Relaxed point defects in CdIn2SiAs4 (I-42m)

Each is one defect in a periodic cell, named by the atoms that it adds and removes. Nearby atoms may have rearranged, and its site needn't be the most stable one. Unless it was free, the lattice is the bulk crystal's, which may come from another functional.

Cu in place of one Si atom (As24Cd6CuIn12Si5, charge -3), relaxed in r2SCAN+rVV10:
48
Lattice="2.9946 -8.9839 -5.7645 2.9946 8.9839 -5.7645 8.9839 -2.9946 5.7645" pbc="T T T"
Cd 5.948 -0.018 -11.443
In 5.884 -2.966 -8.648
As 7.329 -4.556 -7.104
As 10.576 -1.372 -7.126
As 4.649 -1.332 -7.111
As 7.333 1.346 -7.115
As 4.637 4.592 -7.103
Si 5.978 -5.935 -5.765
Cu 5.997 0 -5.756
Si 11.956 -0.017 -5.757
Cd 8.938 2.932 -5.841
Cd 8.93 -2.949 -5.684
Cd 3.071 2.959 -5.66
As 7.39 -7.356 -4.504
As 10.59 -4.627 -4.486
As 4.628 -4.536 -4.447
As 7.349 -1.346 -4.419
As 13.32 -1.347 -4.375
As 4.643 1.336 -4.411
As 10.577 1.343 -4.412
As 7.346 4.578 -4.426
As 4.635 7.348 -4.393
In 5.974 -8.881 -2.883
In 3.102 -5.988 -2.884
In 8.979 -5.988 -2.91
In 11.99 -3.088 -2.867
In 6.104 -2.979 -2.882
In 8.994 -0.141 -2.874
In 3.014 0.101 -2.865
In 5.874 2.981 -2.883
In 11.99 2.957 -2.883
In 8.955 5.972 -2.888
As 4.362 -1.644 -1.375
As 7.638 1.625 -1.428
As 10.33 -7.62 -1.342
As 7.643 -4.41 -1.284
As 10.428 -1.651 -1.284
As 1.571 1.627 -1.273
As 10.358 4.353 -1.34
Cd 11.999 -5.934 -0.133
Cd 6.024 -0.01 -0.096
Si 3.003 -2.99 0.005
Si 9.033 -3.019 0.027
Si 8.961 2.964 -0.021
As 7.611 -1.643 1.332
As 10.336 1.588 1.294
As 10.394 -4.378 1.383
In 8.975 -0.007 2.891

Cu in place of one Si atom (As24Cd6CuIn12Si5, charge -1), relaxed in r2SCAN+rVV10:
48
Lattice="2.9946 -8.9839 -5.7645 2.9946 8.9839 -5.7645 8.9839 -2.9946 5.7645" pbc="T T T"
Cd 5.96 0.009 -11.47
In 5.899 -2.947 -8.676
As 7.333 -4.548 -7.135
As 4.607 -1.364 -7.099
As 10.569 -1.356 -7.144
As 7.385 1.345 -7.116
As 4.646 4.559 -7.099
Si 5.993 -5.936 -5.79
Cd 8.887 -2.881 -5.759
Cu 5.991 0.004 -5.821
Si 11.963 -0.012 -5.785
Cd 3.105 2.912 -5.709
Si 5.979 5.972 -5.737
As 7.4 -7.344 -4.523
As 4.621 -4.552 -4.466
As 10.569 -4.596 -4.511
As 13.322 -1.345 -4.384
As 10.598 1.365 -4.439
As 7.361 4.568 -4.437
As 4.623 7.362 -4.409
As 7.299 -1.268 -4.335
As 4.692 1.251 -4.326
In 5.992 -8.881 -2.935
In 3.101 -6.003 -2.904
In 8.987 -5.982 -2.939
In 11.987 -3.085 -2.909
In 6.013 -2.977 -2.866
In 9.036 -0.042 -2.86
In 5.949 2.988 -2.864
In 11.986 2.953 -2.875
In 8.953 5.962 -2.89
In 2.978 0.03 -2.832
As 10.328 -7.618 -1.368
As 7.644 1.625 -1.374
As 7.649 -4.38 -1.338
As 4.343 -1.651 -1.324
As 10.434 -1.663 -1.302
As 1.579 1.642 -1.302
As 10.375 4.369 -1.343
Cd 5.98 -6.017 -0.101
Cd 11.956 -5.959 -0.118
Cd 6.026 -0.025 -0.071
Si 9.014 -3.008 0.021
Si 8.987 2.991 -0.03
As 7.605 -1.644 1.338
As 10.36 1.586 1.293
As 10.377 -4.395 1.37
In 8.975 -0.002 2.869

Cu in place of one Si atom (As24Cd6CuIn12Si5, charge +1, atomic moments summing to 1.2 μB), relaxed in r2SCAN+rVV10:
48
Lattice="2.9946 -8.9839 -5.7645 2.9946 8.9839 -5.7645 8.9839 -2.9946 5.7645" pbc="T T T"
Cd 5.98 -0.002 -11.48
In 5.934 -2.993 -8.676
As 7.342 -4.564 -7.097
As 4.645 -1.35 -7.107
As 10.578 -1.378 -7.12
As 7.33 1.348 -7.112
As 4.616 4.588 -7.107
Si 6 -5.98 -5.773
Cu 5.99 0.009 -5.777
Si 5.98 5.983 -5.765
Cd 8.942 -2.939 -5.741
Cd 3.065 2.961 -5.721
As 7.392 -7.366 -4.465
As 10.594 -4.618 -4.455
As 4.633 -4.585 -4.447
As 13.333 -1.37 -4.399
As 7.309 -1.323 -4.359
As 4.661 1.322 -4.351
As 10.595 1.351 -4.441
As 7.344 4.582 -4.444
As 4.624 7.355 -4.4
In 5.995 -8.93 -2.904
In 3.028 -5.975 -2.91
In 8.992 -5.994 -2.91
In 6.005 -2.996 -2.861
In 11.971 -3.037 -2.886
In 2.98 0.017 -2.858
In 9.009 -0.032 -2.875
In 5.969 3.001 -2.86
In 11.971 2.98 -2.894
In 8.965 5.956 -2.894
As 7.629 1.621 -1.36
As 10.352 -7.62 -1.35
As 7.64 -4.39 -1.335
As 4.357 -1.628 -1.333
As 10.408 -1.638 -1.297
As 1.594 1.621 -1.311
As 10.372 4.372 -1.335
Cd 11.98 -5.973 -0.052
Si 8.978 -8.998 -0.021
Cd 5.986 -6.002 -0.043
Si 8.995 -2.997 0.014
Cd 6.018 -0.018 -0.041
Si 8.991 2.987 -0.026
As 10.374 -4.382 1.346
As 7.595 -1.641 1.343
As 10.344 1.584 1.323
In 8.971 -0.024 2.881

Cu in place of one Si atom (As24Cd6CuIn12Si5, charge +3), relaxed in r2SCAN+rVV10:
48
Lattice="2.9946 -8.9839 -5.7645 2.9946 8.9839 -5.7645 8.9839 -2.9946 5.7645" pbc="T T T"
In 5.929 -3.022 -8.701
As 7.316 -4.626 -7.133
As 4.551 -1.482 -7.105
As 7.54 1.583 -7.073
As 10.551 -1.34 -7.025
As 4.641 4.588 -7.022
Cu 6.027 0.052 -6.344
Si 5.98 -6.039 -5.802
Cd 8.999 -3.076 -5.848
Cd 3.079 2.905 -5.765
Cd 3.035 -8.969 -5.748
Si 11.97 -0.002 -5.703
Si 5.99 5.999 -5.688
As 7.366 -7.393 -4.457
As 4.635 -4.625 -4.459
As 10.616 -4.675 -4.421
As 13.363 -1.394 -4.373
As 6.939 -0.937 -4.364
As 5.012 1.017 -4.372
As 10.615 1.406 -4.391
As 7.389 4.644 -4.387
As 4.606 7.376 -4.365
In 5.977 -8.947 -2.863
In 3.003 -5.97 -2.884
In 8.963 -6.019 -2.906
In 11.962 -3.037 -2.884
In 5.935 -2.939 -2.916
In 2.985 -0.01 -2.943
In 8.988 0.018 -2.886
In 6.025 2.984 -2.898
In 11.982 2.987 -2.792
In 8.967 6.019 -2.819
As 7.659 -4.281 -1.425
As 1.608 1.613 -1.409
As 10.313 -7.66 -1.341
As 4.299 -1.625 -1.339
As 10.373 -1.647 -1.289
As 7.607 1.615 -1.327
As 10.37 4.411 -1.311
Cd 11.918 -6.05 -0.053
Cd 5.994 -0.05 -0.051
Si 9.012 2.982 -0.057
Cd 6.129 -5.833 0.024
Si 8.982 -3.004 0.046
As 10.353 -4.428 1.334
As 7.57 -1.638 1.343
As 10.349 1.558 1.283
In 8.95 -0.011 2.852

Cu in place of one Si atom (As24Cd6CuIn12Si5, charge -2, atomic moments summing to 0.6 μB), relaxed in r2SCAN+rVV10:
48
Lattice="2.9946 -8.9839 -5.7645 2.9946 8.9839 -5.7645 8.9839 -2.9946 5.7645" pbc="T T T"
Cd 5.952 -0.009 -11.453
In 5.89 -2.962 -8.661
As 7.328 -4.558 -7.119
As 4.621 -1.355 -7.11
As 10.575 -1.362 -7.13
As 7.362 1.352 -7.12
As 4.643 4.577 -7.099
Si 5.984 -5.938 -5.769
Cu 5.995 -0.001 -5.795
Si 11.959 -0.014 -5.761
Cd 8.906 -2.918 -5.732
Cd 3.092 2.929 -5.694
Si 5.988 5.983 -5.744
As 7.395 -7.352 -4.507
As 10.574 -4.609 -4.493
As 4.624 -4.543 -4.452
As 7.324 -1.308 -4.37
As 13.324 -1.348 -4.378
As 4.67 1.29 -4.361
As 10.586 1.357 -4.421
As 7.353 4.574 -4.428
As 4.627 7.352 -4.397
In 5.983 -8.884 -2.905
In 3.1 -5.994 -2.892
In 8.981 -5.987 -2.916
In 11.988 -3.084 -2.886
In 6.06 -2.98 -2.866
In 9.017 -0.088 -2.862
In 5.916 2.985 -2.868
In 11.987 2.955 -2.873
In 8.953 5.966 -2.883
In 2.994 0.062 -2.841
As 7.639 1.624 -1.395
As 10.327 -7.621 -1.348
As 7.646 -4.394 -1.307
As 10.426 -1.66 -1.292
As 4.353 -1.65 -1.345
As 1.575 1.633 -1.283
As 10.363 4.357 -1.336
Cd 5.962 -6.034 -0.084
Cd 11.976 -5.948 -0.119
Cd 6.023 -0.019 -0.077
Si 9.021 -3.015 0.031
Si 8.972 2.974 -0.017
As 7.607 -1.644 1.341
As 10.351 1.578 1.295
As 10.384 -4.387 1.382
In 8.973 -0.006 2.888

Cu in place of one Si atom (As24Cd6CuIn12Si5, atomic moments summing to 0.6 μB), relaxed in r2SCAN+rVV10:
48
Lattice="2.9946 -8.9839 -5.7645 2.9946 8.9839 -5.7645 8.9839 -2.9946 5.7645" pbc="T T T"
Cd 5.977 0.003 -11.483
In 5.91 -2.988 -8.665
As 7.334 -4.576 -7.115
As 4.606 -1.389 -7.085
As 10.569 -1.377 -7.111
As 7.396 1.412 -7.072
As 4.632 4.595 -7.098
Cu 5.986 0 -5.864
Si 5.995 -5.985 -5.785
Si 11.961 -0.025 -5.764
Cd 8.916 -2.94 -5.747
Cd 3.079 2.953 -5.722
Si 5.985 5.994 -5.744
As 7.376 -7.378 -4.474
As 4.625 -4.586 -4.459
As 10.577 -4.624 -4.477
As 13.331 -1.375 -4.378
As 7.308 -1.273 -4.391
As 4.707 1.312 -4.382
As 10.607 1.377 -4.435
As 7.368 4.603 -4.434
As 4.612 7.366 -4.391
In 5.974 -8.921 -2.878
In 3.045 -5.988 -2.889
In 8.984 -6.008 -2.92
In 11.969 -3.082 -2.884
In 6.012 -2.973 -2.9
In 3.002 0.026 -2.891
In 9.016 -0.024 -2.887
In 5.977 3.004 -2.878
In 11.984 2.984 -2.883
In 8.965 5.98 -2.888
As 10.328 -7.647 -1.355
As 7.657 -4.358 -1.363
As 7.629 1.62 -1.369
As 4.352 -1.632 -1.349
As 10.423 -1.635 -1.313
As 1.596 1.617 -1.334
As 10.369 4.379 -1.343
Cd 6.017 -5.963 -0.069
Cd 11.949 -6.003 -0.099
Cd 6.01 -0.02 -0.055
Si 9.009 -2.986 0.004
Si 8.988 2.988 -0.037
As 10.381 -4.385 1.333
As 7.602 -1.635 1.332
As 10.347 1.588 1.302
In 8.975 -0.014 2.868

Cu in place of one Si atom (As24Cd6CuIn12Si5, charge +2, atomic moments summing to 0.6 μB), relaxed in r2SCAN+rVV10:
48
Lattice="2.9946 -8.9839 -5.7645 2.9946 8.9839 -5.7645 8.9839 -2.9946 5.7645" pbc="T T T"
Cd 5.992 -0.006 -11.494
In 5.936 -3.014 -8.661
As 7.346 -4.581 -7.082
As 4.646 -1.373 -7.069
As 10.575 -1.398 -7.096
As 7.345 1.387 -7.055
As 4.609 4.613 -7.112
Si 6.004 -6.017 -5.772
Cu 5.986 0.007 -5.784
Si 11.969 -0.033 -5.764
Cd 8.964 -2.98 -5.724
Cd 3.047 2.993 -5.731
As 7.378 -7.392 -4.432
As 4.631 -4.618 -4.442
As 10.599 -4.643 -4.429
As 13.34 -1.403 -4.388
As 7.326 -1.327 -4.395
As 4.664 1.365 -4.393
As 10.599 1.366 -4.449
As 7.349 4.612 -4.447
As 4.617 7.359 -4.385
In 5.982 -8.951 -2.857
In 2.994 -5.982 -2.889
In 8.99 -6.016 -2.894
In 11.962 -3.054 -2.857
In 5.993 -2.993 -2.892
In 2.988 0.018 -2.905
In 9.002 -0.008 -2.896
In 5.985 3.013 -2.877
In 8.976 5.97 -2.895
As 7.648 -4.363 -1.363
As 4.361 -1.606 -1.36
As 7.614 1.619 -1.36
As 10.347 -7.647 -1.334
As 10.406 -1.616 -1.309
As 1.603 1.607 -1.335
As 10.369 4.376 -1.338
Cd 6.014 -5.954 -0.041
Cd 11.97 -6.012 -0.045
Si 2.987 -2.982 -0.013
Si 8.993 -2.974 -0.003
Cd 6.006 -0.014 -0.033
Si 8.99 2.985 -0.034
As 10.379 -4.374 1.31
As 7.595 -1.631 1.337
As 10.339 1.588 1.329
In 8.976 -5.984 2.858
In 8.969 -0.025 2.878

Ni in place of one In atom (As24Cd6In11NiSi6, charge -1, atomic moments summing to 1.6 μB), loosely relaxed in r2SCAN+rVV10:
48
Lattice="2.9946 -8.9839 -5.7645 2.9946 8.9839 -5.7645 8.9839 -2.9946 5.7645" pbc="T T T"
Cd 5.938 0.068 -11.428
In 5.991 -2.986 -8.657
In 8.926 0.047 -8.609
As 7.174 1.54 -7.289
As 4.818 4.459 -7.287
As 7.327 -4.618 -7.076
As 4.603 -1.409 -7.073
As 10.614 -1.361 -7.106
Cd 3.069 3.036 -5.864
Cd 8.921 2.952 -5.863
Cd 8.99 -2.997 -5.781
Si 5.989 0.068 -5.827
Si 5.953 -5.979 -5.694
Cd 3.048 -3.081 -5.668
Si 12.007 -0.019 -5.716
As 7.362 -1.331 -4.482
As 10.592 1.398 -4.455
As 7.37 -7.376 -4.413
As 10.609 -4.629 -4.425
As 4.59 1.376 -4.432
As 7.36 4.594 -4.43
As 4.628 7.349 -4.449
As 4.536 -4.767 -4.215
As 13.418 -1.238 -4.233
Ni 2.977 -5.994 -2.958
In 8.988 -5.998 -2.859
In 5.98 -2.986 -2.948
In 12.009 -3.006 -2.897
In 2.981 -0.009 -2.873
In 8.992 -0.001 -2.902
In 5.959 2.994 -2.873
In 8.983 5.974 -2.889
In 12.033 2.932 -2.843
As 7.6 -4.35 -1.357
As 10.37 -1.625 -1.354
As 7.617 1.624 -1.352
As 10.38 -7.621 -1.321
As 4.382 -1.629 -1.35
As 1.618 1.612 -1.311
As 10.394 4.376 -1.317
Si 2.993 -3.042 -0.048
Si 8.996 -2.999 -0.003
Cd 5.993 -0.008 -0.007
Si 8.997 2.995 -0.001
As 10.358 -4.39 1.34
As 7.625 -1.627 1.341
As 10.385 1.601 1.305
In 9.008 -0.004 2.888

Ni in place of one In atom (As24Cd6In11NiSi6, charge +1, atomic moments summing to 1.5 μB), loosely relaxed in r2SCAN+rVV10:
48
Lattice="2.9946 -8.9839 -5.7645 2.9946 8.9839 -5.7645 8.9839 -2.9946 5.7645" pbc="T T T"
Cd 5.963 0.061 -11.449
In 5.997 -2.98 -8.655
Ni 6.009 2.992 -8.622
As 4.782 4.449 -7.257
As 7.204 1.512 -7.247
As 7.319 -4.605 -7.069
As 4.601 -1.398 -7.082
As 10.63 -1.367 -7.09
Si 5.933 -6 -5.757
Cd 8.984 -2.987 -5.782
Si 5.954 0.059 -5.797
Cd 3.038 3.015 -5.813
Si 6.018 5.922 -5.796
Cd 3.022 -3.054 -5.711
As 7.332 -1.365 -4.467
As 4.626 7.338 -4.454
As 7.361 -7.342 -4.423
As 10.646 -4.578 -4.437
As 10.592 1.35 -4.44
As 4.581 1.381 -4.401
As 7.369 4.583 -4.398
As 4.468 -4.822 -4.249
As 13.495 -1.177 -4.228
In 5.979 -8.959 -2.893
In 9.016 -5.954 -2.899
In 5.926 -3.022 -2.94
In 12.034 -2.952 -2.891
In 2.966 -0.04 -2.885
In 8.955 -0.025 -2.891
In 12.001 2.941 -2.877
In 5.958 2.993 -2.849
As 10.394 -7.604 -1.362
As 7.596 -4.369 -1.367
As 4.372 -1.633 -1.338
As 10.368 -1.618 -1.343
As 1.598 1.594 -1.345
As 7.61 1.625 -1.337
As 10.404 4.382 -1.309
Cd 5.959 -6.004 -0.052
Si 9.043 -8.972 0.007
Si 8.982 -3 -0.019
Cd 5.994 -0.01 -0.002
Si 9.002 3.002 -0.008
As 10.346 -4.405 1.326
As 7.62 -1.627 1.329
As 10.389 1.624 1.31
In 6.011 -3.003 2.873
In 9.012 -0.006 2.852

Ni in place of one In atom (As24Cd6In11NiSi6, charge +3), relaxed in r2SCAN+rVV10:
48
Lattice="2.9946 -8.9839 -5.7645 2.9946 8.9839 -5.7645 8.9839 -2.9946 5.7645" pbc="T T T"
Cd 6.009 0.037 -11.464
In 5.998 -2.99 -8.644
Ni 6.003 2.994 -8.6
As 7.192 1.528 -7.254
As 4.796 4.462 -7.293
As 4.603 -1.386 -7.084
As 10.657 -1.374 -7.053
As 7.294 -4.6 -7.021
Cd 8.982 -2.974 -5.767
Si 5.943 0.065 -5.784
Cd 3.027 3.025 -5.814
Si 5.925 -6.043 -5.74
Cd 3.012 -3.029 -5.73
As 7.32 -1.367 -4.458
As 7.373 -7.353 -4.4
As 10.654 -4.558 -4.439
As 10.585 1.344 -4.427
As 4.579 1.421 -4.405
As 7.367 4.584 -4.388
As 4.643 7.329 -4.425
As 4.398 -4.837 -4.239
As 13.547 -1.172 -4.235
In 6.007 -8.973 -2.872
In 9.025 -5.929 -2.904
In 5.903 -3.011 -2.919
In 12.037 -2.936 -2.878
In 2.947 -0.037 -2.928
In 8.931 -0.015 -2.884
In 11.97 2.964 -2.883
In 5.951 3.014 -2.82
As 10.409 -7.596 -1.374
As 7.58 -4.374 -1.373
As 1.595 1.594 -1.357
As 4.353 -1.607 -1.344
As 10.366 -1.598 -1.344
As 7.607 1.644 -1.335
As 10.407 4.394 -1.296
Si 9.054 -8.938 0.011
Cd 5.973 -5.994 -0.027
Si 3.038 -3.062 -0.033
Si 8.965 -2.989 -0.039
Cd 6.003 0.009 -0.005
Si 9.004 3.011 -0.005
As 10.33 -4.408 1.302
As 7.61 -1.618 1.314
As 10.396 1.633 1.308
In 9.012 -0.007 2.835
In 6.024 -2.989 2.871

Ni in place of one In atom (As24Cd6In11NiSi6, charge -3), relaxed in r2SCAN+rVV10:
48
Lattice="2.9946 -8.9839 -5.7645 2.9946 8.9839 -5.7645 8.9839 -2.9946 5.7645" pbc="T T T"
In 5.999 -2.964 -8.671
In 8.897 0.039 -8.544
As 7.16 1.548 -7.298
As 4.836 4.419 -7.334
As 7.353 -4.621 -7.113
As 4.619 -1.372 -7.094
As 10.647 -1.363 -7.11
Cd 8.919 2.879 -5.85
Cd 3.091 3.06 -5.888
Cd 9.013 -3.003 -5.791
Si 6.066 0.05 -5.83
Si 5.921 5.925 -5.839
Si 5.939 -5.944 -5.706
Cd 3.091 -3.068 -5.696
Cd 14.896 -2.924 -5.661
Si 12.064 -0.062 -5.693
As 4.619 1.354 -4.465
As 7.358 4.597 -4.48
As 4.635 7.374 -4.457
As 7.332 -7.386 -4.415
As 10.627 -4.62 -4.403
As 7.358 -1.395 -4.449
As 10.63 1.372 -4.447
As 4.441 -4.823 -4.254
As 13.564 -1.164 -4.22
In 5.929 -3.09 -2.97
Ni 3.03 -5.99 -2.894
In 8.972 -6.013 -2.875
In 12.082 -2.918 -2.948
In 3 -0.012 -2.897
In 9.009 -0.031 -2.912
In 5.979 2.991 -2.909
In 8.964 5.957 -2.904
In 12.051 2.912 -2.804
As 4.37 -1.666 -1.368
As 7.613 1.603 -1.36
As 10.373 -7.612 -1.321
As 7.59 -4.378 -1.34
As 10.385 -1.641 -1.347
As 1.63 1.6 -1.325
As 10.369 4.364 -1.331
Si 8.999 -3.014 -0.007
Cd 5.954 -0.018 -0.013
Si 8.98 2.993 -0.001
As 10.355 -4.404 1.333
As 7.619 -1.633 1.331
As 10.377 1.601 1.305
In 9.001 -0.007 2.895

Ni in place of one In atom (As24Cd6In11NiSi6, charge -2, atomic moments summing to 0.9 μB), loosely relaxed in r2SCAN+rVV10:
48
Lattice="2.9946 -8.9839 -5.7645 2.9946 8.9839 -5.7645 8.9839 -2.9946 5.7645" pbc="T T T"
In 5.993 -2.958 -8.66
In 8.9 0.075 -8.593
As 7.156 1.56 -7.282
As 4.806 4.425 -7.258
As 7.353 -4.611 -7.116
As 4.601 -1.382 -7.077
As 10.616 -1.341 -7.117
Cd 8.924 2.929 -5.86
Cd 8.994 -2.985 -5.791
Si 6.01 0.073 -5.821
Cd 3.051 3.052 -5.843
Si 5.951 5.933 -5.808
Si 5.957 -5.948 -5.732
Cd 3.08 -3.088 -5.669
Cd 14.892 -2.92 -5.662
Si 12.036 -0.044 -5.706
As 7.354 -1.347 -4.466
As 10.603 1.38 -4.458
As 4.63 7.373 -4.454
As 7.355 -7.363 -4.427
As 10.616 -4.604 -4.418
As 4.592 1.366 -4.433
As 7.367 4.602 -4.448
As 4.52 -4.815 -4.245
As 13.488 -1.201 -4.228
In 5.954 -3.038 -2.967
Ni 2.995 -5.959 -2.919
In 8.986 -5.997 -2.872
In 12.041 -2.945 -2.917
In 2.985 -0.017 -2.871
In 9.002 -0.015 -2.899
In 5.982 2.99 -2.896
In 8.973 5.971 -2.882
In 12.044 2.896 -2.825
As 7.599 -4.359 -1.353
As 4.373 -1.66 -1.356
As 10.372 -7.612 -1.316
As 10.37 -1.635 -1.335
As 1.62 1.606 -1.317
As 7.615 1.612 -1.348
As 10.388 4.36 -1.332
Si 8.995 -3.012 0.008
Cd 5.968 -0.018 -0.009
Si 8.985 3.001 0.003
As 10.358 -4.408 1.346
As 7.618 -1.631 1.343
As 10.365 1.616 1.326
In 8.997 -0.004 2.899

Ni in place of one In atom (As24Cd6In11NiSi6, atomic moments summing to 2.2 μB), loosely relaxed in r2SCAN+rVV10:
48
Lattice="2.9946 -8.9839 -5.7645 2.9946 8.9839 -5.7645 8.9839 -2.9946 5.7645" pbc="T T T"
Cd 5.966 0.058 -11.452
In 5.994 -2.988 -8.652
In 8.98 0.02 -8.626
Ni 6.006 2.987 -8.618
As 7.204 1.474 -7.264
As 4.776 4.489 -7.278
As 7.318 -4.613 -7.063
As 4.606 -1.401 -7.081
As 10.641 -1.367 -7.077
Cd 8.987 -2.991 -5.774
Si 5.977 0.042 -5.795
Cd 3.051 3.023 -5.843
Cd 8.934 2.964 -5.839
Si 5.996 5.939 -5.802
Si 5.935 -6.003 -5.724
Cd 3.02 -3.056 -5.71
As 7.333 -1.372 -4.453
As 7.369 -7.359 -4.421
As 10.643 -4.587 -4.426
As 4.596 1.384 -4.425
As 10.584 1.37 -4.449
As 7.359 4.589 -4.418
As 4.631 7.344 -4.441
As 4.463 -4.802 -4.266
As 13.499 -1.195 -4.244
In 9.004 -5.966 -2.886
In 5.922 -3.032 -2.929
In 12.043 -2.955 -2.885
In 2.978 -0.022 -2.897
In 8.967 -0.017 -2.893
In 5.958 2.997 -2.852
In 11.997 2.954 -2.866
As 10.384 -7.608 -1.358
As 7.593 -4.364 -1.367
As 10.366 -1.621 -1.352
As 4.368 -1.627 -1.347
As 1.613 1.597 -1.344
As 7.617 1.63 -1.344
As 10.393 4.384 -1.313
Si 9.044 -8.972 0.036
Si 8.982 -2.997 -0.016
Cd 5.991 -0.004 -0.009
Si 9.001 3.003 0.002
As 10.345 -4.393 1.322
As 7.618 -1.623 1.329
As 10.39 1.612 1.306
In 5.999 -3.004 2.873
In 9.01 -0.007 2.867

Ni in place of one In atom (As24Cd6In11NiSi6, charge +2, atomic moments summing to 0.8 μB), loosely relaxed in r2SCAN+rVV10:
48
Lattice="2.9946 -8.9839 -5.7645 2.9946 8.9839 -5.7645 8.9839 -2.9946 5.7645" pbc="T T T"
Cd 5.977 0.052 -11.448
In 6.001 -2.996 -8.649
Ni 5.999 3.003 -8.62
As 7.201 1.538 -7.268
As 4.781 4.463 -7.286
As 4.598 -1.407 -7.079
As 10.636 -1.378 -7.067
As 7.31 -4.603 -7.035
Cd 8.984 -2.987 -5.76
Si 5.939 0.071 -5.808
Cd 3.029 3.018 -5.824
Si 5.941 -6.023 -5.722
Cd 3.008 -3.042 -5.702
As 7.337 -1.34 -4.475
As 7.377 -7.356 -4.397
As 10.643 -4.585 -4.428
As 4.572 1.408 -4.412
As 10.582 1.365 -4.445
As 7.357 4.588 -4.398
As 4.628 7.336 -4.444
As 4.451 -4.811 -4.214
As 13.514 -1.178 -4.207
In 5.997 -8.978 -2.881
In 9.02 -5.952 -2.877
In 5.932 -2.987 -2.942
In 12.029 -2.967 -2.89
In 2.955 -0.029 -2.894
In 8.949 -0.003 -2.891
In 11.98 2.963 -2.884
In 5.946 3.004 -2.839
As 7.587 -4.355 -1.373
As 10.367 -1.607 -1.36
As 10.407 -7.612 -1.345
As 4.372 -1.604 -1.342
As 1.598 1.607 -1.333
As 7.606 1.641 -1.34
As 10.4 4.399 -1.303
Cd 5.958 -5.985 -0.053
Si 9.037 -8.967 0.022
Si 3.035 -3.055 -0.048
Si 8.976 -2.985 -0.03
Cd 6.006 0.002 -0.003
Si 9.003 3.006 -0.009
As 10.34 -4.392 1.316
As 7.619 -1.616 1.326
As 10.395 1.624 1.302
In 9.016 -0.006 2.85
In 6.01 -2.996 2.863

V in place of one In atom (As24Cd6In11Si6V, charge +2), relaxed in r2SCAN+rVV10:
48
Lattice="2.9946 -8.9839 -5.7645 2.9946 8.9839 -5.7645 8.9839 -2.9946 5.7645" pbc="T T T"
Cd 6.005 0.049 -11.457
In 5.992 -3.019 -8.638
V 5.966 2.964 -8.608
As 7.213 1.413 -7.26
As 4.805 4.586 -7.29
As 7.32 -4.624 -7.055
As 4.6 -1.445 -7.057
As 10.624 -1.391 -7.071
Cd 3.054 2.991 -5.859
Si 5.976 -6.053 -5.756
Cd 8.974 -3.006 -5.764
Si 5.935 0.002 -5.764
Cd 2.967 -3.068 -5.702
As 10.649 -4.604 -4.457
As 7.323 -1.38 -4.459
As 10.549 1.375 -4.466
As 7.403 -7.356 -4.43
As 4.608 1.404 -4.418
As 7.366 4.599 -4.402
As 4.618 7.342 -4.406
As 4.502 -4.835 -4.232
As 13.405 -1.197 -4.241
In 6.056 -8.987 -2.908
In 9.025 -5.955 -2.894
In 5.924 -2.965 -2.871
In 2.968 0.011 -2.906
In 8.953 -0.027 -2.9
In 11.922 2.993 -2.911
In 11.997 -3.053 -2.833
In 5.975 2.999 -2.84
As 10.389 -7.624 -1.376
As 7.604 -4.355 -1.39
As 10.361 -1.625 -1.368
As 7.638 1.636 -1.355
As 4.35 -1.573 -1.327
As 1.593 1.61 -1.346
As 10.397 4.405 -1.292
Cd 5.943 -5.958 -0.082
Si 8.992 -8.934 -0.011
Si 3.04 -2.986 0.015
Si 8.982 -2.996 -0.02
Cd 6.049 0.007 -0.012
Si 9.022 2.991 -0.003
As 10.344 -4.383 1.335
As 7.625 -1.628 1.33
As 10.423 1.606 1.281
In 9.024 0.004 2.829
In 6.019 -2.996 2.88

V in place of one In atom (As24Cd6In11Si6V, atomic moments summing to 1.8 μB), relaxed in r2SCAN+rVV10:
48
Lattice="2.9946 -8.9839 -5.7645 2.9946 8.9839 -5.7645 8.9839 -2.9946 5.7645" pbc="T T T"
Cd 5.969 0.073 -11.464
In 5.992 -2.991 -8.648
V 5.993 2.99 -8.623
As 7.236 1.389 -7.208
As 4.73 4.588 -7.215
As 7.35 -4.618 -7.097
As 4.597 -1.427 -7.064
As 10.611 -1.373 -7.098
Si 5.984 -6.003 -5.76
Cd 8.982 -3.001 -5.77
Si 5.974 -0.01 -5.758
Cd 3.058 3.006 -5.838
Cd 2.994 -3.075 -5.705
As 10.568 1.382 -4.459
As 7.387 -7.359 -4.436
As 10.636 -4.603 -4.433
As 7.345 -1.39 -4.427
As 4.607 1.368 -4.42
As 7.363 4.609 -4.427
As 4.615 7.374 -4.423
As 4.562 -4.754 -4.321
As 13.392 -1.247 -4.3
In 6.003 -8.96 -2.882
In 9.002 -5.97 -2.889
In 5.942 -3.01 -2.89
In 12.019 -3.004 -2.866
In 2.977 -0.017 -2.89
In 8.984 -0.021 -2.891
In 5.984 2.99 -2.875
In 11.96 2.976 -2.88
As 10.365 -7.62 -1.365
As 7.604 -4.366 -1.361
As 7.635 1.631 -1.354
As 4.369 -1.608 -1.332
As 10.368 -1.632 -1.348
As 1.619 1.611 -1.349
As 10.387 4.398 -1.312
Cd 5.932 -6.007 -0.083
Si 8.992 -8.97 0.006
Si 2.996 -2.99 0.002
Si 8.986 -3 -0.005
Cd 6.016 0.004 -0.014
Si 9.009 3.002 0
As 10.346 -4.391 1.331
As 7.62 -1.627 1.333
As 10.397 1.61 1.302
In 5.996 -2.999 2.879
In 9.01 0.001 2.859
